Relaxed crystal structures

Ag16Mg7InO32 (I-4), relaxed in r2SCAN:
{"group": "I-4", "cell": {"a": 7.971, "c": 20.281}, "sites": [["Ag", "8g", 0.1191, 0.1289, 0.1861], ["Ag", "8g", 0.123, 0.3729, 0.0617], ["Ag", "8g", 0.124, 0.1244, 0.687], ["Ag", "8g", 0.124, 0.3729, 0.5627], ["Mg", "2a", 0, 0, 0], ["Mg", "2b", 0, 0, 0.5], ["Mg", "2c", 0, 0.5, 0.25], ["Mg", "8g", 0.2497, 0.7499, 0.1099], ["In", "2d", 0, 0.5, 0.75], ["O", "8g", 0.0008, 0.3201, 0.6474], ["O", "8g", 0.0023, 0.6793, 0.1452], ["O", "8g", 0.0072, 0.8189, 0.3984], ["O", "8g", 0.0077, 0.8212, 0.8986], ["O", "8g", 0.0636, 0.2477, 0.2705], ["O", "8g", 0.0648, 0.2403, 0.7721], ["O", "8g", 0.074, 0.7468, 0.5234], ["O", "8g", 0.075, 0.7464, 0.0224]]}

Ag16Mg7SnO32 (I-4), relaxed in r2SCAN:
{"group": "I-4", "cell": {"a": 7.962, "c": 20.305}, "sites": [["Ag", "8g", 0.1194, 0.1294, 0.1856], ["Ag", "8g", 0.1232, 0.1263, 0.6872], ["Ag", "8g", 0.1228, 0.373, 0.0615], ["Ag", "8g", 0.1248, 0.3743, 0.563], ["Mg", "2a", 0, 0, 0], ["Mg", "2b", 0, 0, 0.5], ["Mg", "2c", 0, 0.5, 0.25], ["Mg", "8g", 0.2494, 0.2501, 0.3919], ["Sn", "2d", 0, 0.5, 0.75], ["O", "8g", 0.0012, 0.3261, 0.6487], ["O", "8g", 0.0046, 0.6797, 0.145], ["O", "8g", 0.0061, 0.8229, 0.8991], ["O", "8g", 0.0073, 0.8196, 0.3982], ["O", "8g", 0.061, 0.2512, 0.7719], ["O", "8g", 0.063, 0.2473, 0.2701], ["O", "8g", 0.0734, 0.7472, 0.5238], ["O", "8g", 0.076, 0.7467, 0.0223]]}

Ag16BiMg7O32 (I-4), relaxed in r2SCAN:
{"group": "I-4", "cell": {"a": 8.019, "c": 20.325}, "sites": [["Ag", "8g", 0.1149, 0.3693, 0.4352], ["Ag", "8g", 0.1183, 0.6278, 0.5632], ["Ag", "8g", 0.123, 0.1261, 0.3109], ["Ag", "8g", 0.1242, 0.1284, 0.8128], ["Bi", "2a", 0, 0, 0], ["Mg", "2b", 0, 0, 0.5], ["Mg", "2c", 0, 0.5, 0.25], ["Mg", "2d", 0, 0.5, 0.75], ["Mg", "8g", 0.2477, 0.7503, 0.3589], ["O", "8g", 0.0008, 0.8239, 0.3942], ["O", "8g", 0.0018, 0.186, 0.897], ["O", "8g", 0.0058, 0.6833, 0.6494], ["O", "8g", 0.0094, 0.6786, 0.1492], ["O", "8g", 0.0666, 0.2492, 0.5202], ["O", "8g", 0.0703, 0.2797, 0.0238], ["O", "8g", 0.074, 0.7532, 0.7738], ["O", "8g", 0.0742, 0.754, 0.2721]]}

Ag16Mg7HgO32 (I-4), no spin, relaxed in r2SCAN:
{"group": "I-4", "cell": {"a": 7.998, "c": 20.345}, "sites": [["Ag", "8g", 0.1188, 0.3711, 0.4365], ["Ag", "8g", 0.1188, 0.6266, 0.5639], ["Ag", "8g", 0.1229, 0.1266, 0.3114], ["Ag", "8g", 0.1235, 0.1294, 0.8123], ["Hg", "2a", 0, 0, 0], ["Mg", "2b", 0, 0, 0.5], ["Mg", "2c", 0, 0.5, 0.25], ["Mg", "2d", 0, 0.5, 0.75], ["Mg", "8g", 0.2485, 0.7492, 0.3603], ["O", "8g", -0.0007, 0.8209, 0.3946], ["O", "8g", 0.0008, 0.1917, 0.8945], ["O", "8g", 0.0046, 0.6846, 0.6491], ["O", "8g", 0.0091, 0.6822, 0.1477], ["O", "8g", 0.0654, 0.2502, 0.5203], ["O", "8g", 0.0696, 0.2754, 0.0217], ["O", "8g", 0.0739, 0.7533, 0.7726], ["O", "8g", 0.0729, 0.7529, 0.2719]]}

Ag16BiMg7O32 (I-4), no spin, relaxed in r2SCAN:
{"group": "I-4", "cell": {"a": 8.019, "c": 20.325}, "sites": [["Ag", "8g", 0.1149, 0.1307, 0.1852], ["Ag", "8g", 0.1278, 0.1183, 0.6868], ["Ag", "8g", 0.123, 0.3739, 0.0609], ["Ag", "8g", 0.1242, 0.3716, 0.5628], ["Mg", "2a", 0, 0, 0], ["Mg", "2b", 0, 0, 0.5], ["Mg", "2c", 0, 0.5, 0.25], ["Mg", "8g", 0.2497, 0.2523, 0.3911], ["Bi", "2d", 0, 0.5, 0.75], ["O", "8g", 0.0018, 0.314, 0.647], ["O", "8g", 0.0008, 0.6761, 0.1442], ["O", "8g", 0.0094, 0.8214, 0.8992], ["O", "8g", 0.0058, 0.8167, 0.3994], ["O", "8g", 0.0703, 0.2203, 0.7738], ["O", "8g", 0.0666, 0.2508, 0.2702], ["O", "8g", 0.074, 0.7467, 0.5238], ["O", "8g", 0.0742, 0.746, 0.0221]]}

Ag16BiMg7O32 (I-4), relaxed in PBEsol:
{"group": "I-4", "cell": {"a": 8.023, "c": 20.074}, "sites": [["Ag", "8g", 0.1172, 0.3706, 0.4355], ["Ag", "8g", 0.1184, 0.6283, 0.563], ["Ag", "8g", 0.1239, 0.1251, 0.3112], ["Ag", "8g", 0.1247, 0.1276, 0.8125], ["Bi", "2a", 0, 0, 0], ["Mg", "2b", 0, 0, 0.5], ["Mg", "2c", 0, 0.5, 0.25], ["Mg", "2d", 0, 0.5, 0.75], ["Mg", "8g", 0.247, 0.7504, 0.3639], ["O", "8g", 0.0032, 0.1745, 0.3961], ["O", "8g", 0.0045, 0.185, 0.898], ["O", "8g", 0.0058, 0.6811, 0.6499], ["O", "8g", 0.0099, 0.677, 0.15], ["O", "8g", 0.0707, 0.2515, 0.5218], ["O", "8g", 0.074, 0.755, 0.7744], ["O", "8g", 0.0737, 0.7559, 0.2733], ["O", "8g", 0.075, 0.2793, 0.0255]]}

Ag16Mg7TeO32 (I-4), relaxed in PBEsol:
{"group": "I-4", "cell": {"a": 7.996, "c": 20.101}, "sites": [["Ag", "8g", 0.1184, 0.1297, 0.1852], ["Ag", "8g", 0.1222, 0.8738, 0.3127], ["Ag", "8g", 0.1235, 0.3744, 0.061], ["Ag", "8g", 0.1252, 0.6255, 0.937], ["Mg", "2a", 0, 0, 0], ["Mg", "2b", 0, 0, 0.5], ["Mg", "2c", 0, 0.5, 0.25], ["Mg", "8g", 0.2478, 0.7493, 0.1112], ["Te", "2d", 0, 0.5, 0.75], ["O", "8g", 0.0002, 0.6763, 0.1456], ["O", "8g", 0.005, 0.3245, 0.6496], ["O", "8g", 0.0064, 0.8196, 0.3997], ["O", "8g", 0.0076, 0.8251, 0.9001], ["O", "8g", 0.066, 0.2389, 0.7739], ["O", "8g", 0.0685, 0.2476, 0.271], ["O", "8g", 0.0734, 0.745, 0.5249], ["O", "8g", 0.075, 0.7451, 0.0231]]}

Ag16Mg7PoO32 (I-4), relaxed in PBEsol:
{"group": "I-4", "cell": {"a": 8.015, "c": 20.079}, "sites": [["Ag", "8g", 0.1175, 0.13, 0.185], ["Ag", "8g", 0.1198, 0.8724, 0.3128], ["Ag", "8g", 0.1238, 0.3747, 0.0609], ["Ag", "8g", 0.1255, 0.3744, 0.5631], ["Mg", "2a", 0, 0, 0], ["Mg", "2b", 0, 0, 0.5], ["Mg", "2c", 0, 0.5, 0.25], ["Mg", "8g", 0.2468, 0.7494, 0.1117], ["Po", "2d", 0, 0.5, 0.75], ["O", "8g", 0.0011, 0.3249, 0.1457], ["O", "8g", 0.0053, 0.3217, 0.6499], ["O", "8g", 0.0058, 0.8194, 0.3999], ["O", "8g", 0.0081, 0.8252, 0.9004], ["O", "8g", 0.0703, 0.2483, 0.2712], ["O", "8g", 0.0706, 0.2305, 0.7751], ["O", "8g", 0.0736, 0.7448, 0.5251], ["O", "8g", 0.0747, 0.7446, 0.0232]]}

Ag16Mg7SbO32 (I-4), relaxed in r2SCAN:
{"group": "I-4", "cell": {"a": 7.965, "c": 20.33}, "sites": [["Ag", "8g", 0.1202, 0.1303, 0.185], ["Ag", "8g", 0.1234, 0.1258, 0.6874], ["Ag", "8g", 0.1226, 0.3737, 0.0609], ["Ag", "8g", 0.1244, 0.6259, 0.9365], ["Mg", "2a", 0, 0, 0], ["Mg", "2b", 0, 0, 0.5], ["Mg", "2c", 0, 0.5, 0.25], ["Mg", "8g", 0.2489, 0.2505, 0.3933], ["Sb", "2d", 0, 0.5, 0.75], ["O", "8g", 0.0029, 0.3303, 0.6497], ["O", "8g", 0.0044, 0.8242, 0.8994], ["O", "8g", 0.0054, 0.6798, 0.1444], ["O", "8g", 0.006, 0.819, 0.3988], ["O", "8g", 0.0578, 0.2599, 0.7722], ["O", "8g", 0.0646, 0.2477, 0.2694], ["O", "8g", 0.0721, 0.7469, 0.5245], ["O", "8g", 0.0765, 0.747, 0.0219]]}

TlAg16Mg7O32 (I-4), relaxed in r2SCAN:
{"group": "I-4", "cell": {"a": 7.99, "c": 20.348}, "sites": [["Tl", "2a", 0, 0, 0], ["Ag", "8g", 0.1179, 0.3705, 0.4359], ["Ag", "8g", 0.1214, 0.6255, 0.5635], ["Ag", "8g", 0.1229, 0.1269, 0.3115], ["Ag", "8g", 0.1239, 0.1281, 0.8124], ["Mg", "2b", 0, 0, 0.5], ["Mg", "2c", 0, 0.5, 0.25], ["Mg", "2d", 0, 0.5, 0.75], ["Mg", "8g", 0.2489, 0.7498, 0.3589], ["O", "8g", 0.0007, 0.1857, 0.896], ["O", "8g", 0.0016, 0.8213, 0.3948], ["O", "8g", 0.006, 0.6826, 0.6488], ["O", "8g", 0.0087, 0.6798, 0.1485], ["O", "8g", 0.0643, 0.251, 0.5202], ["O", "8g", 0.0682, 0.2689, 0.0224], ["O", "8g", 0.0742, 0.7533, 0.2722], ["O", "8g", 0.074, 0.7532, 0.7731]]}

Ag16Mg7CdO32 (I-4), relaxed in r2SCAN:
{"group": "I-4", "cell": {"a": 7.99, "c": 20.275}, "sites": [["Ag", "8g", 0.1177, 0.1303, 0.1873], ["Ag", "8g", 0.121, 0.3725, 0.0622], ["Ag", "8g", 0.1232, 0.373, 0.5632], ["Ag", "8g", 0.1247, 0.125, 0.6873], ["Mg", "2a", 0, 0, 0], ["Mg", "2b", 0, 0, 0.5], ["Mg", "2c", 0, 0.5, 0.25], ["Mg", "8g", 0.2477, 0.2503, 0.3626], ["Cd", "2d", 0, 0.5, 0.75], ["O", "8g", 0.0005, 0.1812, 0.6042], ["O", "8g", 0.0029, 0.8174, 0.1035], ["O", "8g", 0.0083, 0.6877, 0.8522], ["O", "8g", 0.0097, 0.679, 0.3528], ["O", "8g", 0.0613, 0.2535, 0.9789], ["O", "8g", 0.0605, 0.2543, 0.4798], ["O", "8g", 0.0763, 0.7508, 0.2276], ["O", "8g", 0.0805, 0.771, 0.7261]]}

Ag16Mg7CdO32 (I-4), no spin, relaxed in r2SCAN:
{"group": "I-4", "cell": {"a": 7.989, "c": 20.254}, "sites": [["Ag", "8g", 0.1196, 0.1283, 0.1866], ["Ag", "8g", 0.1233, 0.3736, 0.0615], ["Ag", "8g", 0.1259, 0.1208, 0.6866], ["Ag", "8g", 0.1235, 0.3716, 0.5625], ["Mg", "2a", 0, 0, 0], ["Mg", "2b", 0, 0, 0.5], ["Mg", "2c", 0, 0.5, 0.25], ["Mg", "8g", 0.2489, 0.7504, 0.1126], ["Cd", "2d", 0, 0.5, 0.75], ["O", "8g", 0.0013, 0.3128, 0.6459], ["O", "8g", -0.0011, 0.6787, 0.1451], ["O", "8g", 0.0055, 0.817, 0.3989], ["O", "8g", 0.0085, 0.8189, 0.898], ["O", "8g", 0.0659, 0.2489, 0.2708], ["O", "8g", 0.07, 0.2283, 0.7724], ["O", "8g", 0.0738, 0.7465, 0.5231], ["O", "8g", 0.0732, 0.7464, 0.0222]]}

Ag16PbMg7O32 (I-4), relaxed in r2SCAN:
{"group": "I-4", "cell": {"a": 7.988, "c": 20.369}, "sites": [["Ag", "8g", 0.1169, 0.37, 0.4353], ["Ag", "8g", 0.1229, 0.1268, 0.3114], ["Ag", "8g", 0.123, 0.6253, 0.5633], ["Ag", "8g", 0.1244, 0.1269, 0.8127], ["Pb", "2a", 0, 0, 0], ["Mg", "2b", 0, 0, 0.5], ["Mg", "2c", 0, 0.5, 0.25], ["Mg", "2d", 0, 0.5, 0.75], ["Mg", "8g", 0.2487, 0.7504, 0.3573], ["O", "8g", 0.0011, 0.1802, 0.8974], ["O", "8g", 0.0038, 0.8217, 0.3945], ["O", "8g", 0.0063, 0.6817, 0.6487], ["O", "8g", 0.0075, 0.678, 0.1491], ["O", "8g", 0.0633, 0.2509, 0.52], ["O", "8g", 0.0659, 0.263, 0.0225], ["O", "8g", 0.0739, 0.7527, 0.7735], ["O", "8g", 0.0748, 0.7533, 0.2722]]}

Ag16PbMg7O32 (I-4), no spin, relaxed in r2SCAN:
{"group": "I-4", "cell": {"a": 7.986, "c": 20.374}, "sites": [["Ag", "8g", 0.117, 0.37, 0.4353], ["Ag", "8g", 0.1229, 0.6254, 0.5633], ["Ag", "8g", 0.1229, 0.1268, 0.3113], ["Ag", "8g", 0.1245, 0.1269, 0.8127], ["Pb", "2a", 0, 0, 0], ["Mg", "2b", 0, 0, 0.5], ["Mg", "2c", 0, 0.5, 0.25], ["Mg", "2d", 0, 0.5, 0.75], ["Mg", "8g", 0.2488, 0.7503, 0.3573], ["O", "8g", 0.0038, 0.8217, 0.3945], ["O", "8g", 0.0011, 0.1805, 0.8974], ["O", "8g", 0.0062, 0.6818, 0.6486], ["O", "8g", 0.0074, 0.678, 0.1491], ["O", "8g", 0.0636, 0.2509, 0.5199], ["O", "8g", 0.0662, 0.2628, 0.0225], ["O", "8g", 0.0738, 0.7526, 0.7735], ["O", "8g", 0.0749, 0.7532, 0.2722]]}

Ag16Mg7CdO32 (I-4), relaxed in HSE06:
{"group": "I-4", "cell": {"a": 8.005, "c": 20.296}, "sites": [["Ag", "8g", 0.1174, 0.1309, 0.1874], ["Ag", "8g", 0.1204, 0.3722, 0.0623], ["Ag", "8g", 0.1226, 0.3725, 0.5634], ["Ag", "8g", 0.1243, 0.1256, 0.6874], ["Mg", "2a", 0, 0, 0], ["Mg", "2b", 0, 0, 0.5], ["Mg", "2c", 0, 0.5, 0.25], ["Mg", "8g", 0.2478, 0.2504, 0.3601], ["Cd", "2d", 0, 0.5, 0.75], ["O", "8g", 0.001, 0.8135, 0.105], ["O", "8g", 0.0027, 0.1847, 0.6058], ["O", "8g", 0.0115, 0.6915, 0.8532], ["O", "8g", 0.0125, 0.6834, 0.3539], ["O", "8g", 0.0549, 0.2568, 0.4815], ["O", "8g", 0.0556, 0.2559, 0.9804], ["O", "8g", 0.0738, 0.753, 0.2286], ["O", "8g", 0.0774, 0.7722, 0.7272]]}
